Relaxed surfaces of Ti3Sb2Te2K2 (P-3m1)

Miller indices refer to the conventional cell with roughly a = 4.1 Å, c = 18.6 Å. A slab's termination, or an adsorbate's site, needn't be the most stable one. Unless it was free, the lattice is the bulk crystal's, which may come from another functional.

A (0001) slab (2 K, 2 Sb, 2 Te and 3 Ti atoms, net moment 1.4 μB), relaxed in r2SCAN+rVV10:
9
Lattice="4.0955 0 0 -2.0478 3.5468 0 0 0 29.6514" pbc="T T F"
K 2.048 1.182 7.807
Te 0 2.365 10.202
Ti 0 0 11.763
Sb 2.048 1.182 13.32
Ti 0 0 14.826
Sb 0 2.365 16.331
Ti 0 0 17.888
Te 2.048 1.182 19.45
K 0 2.365 21.845
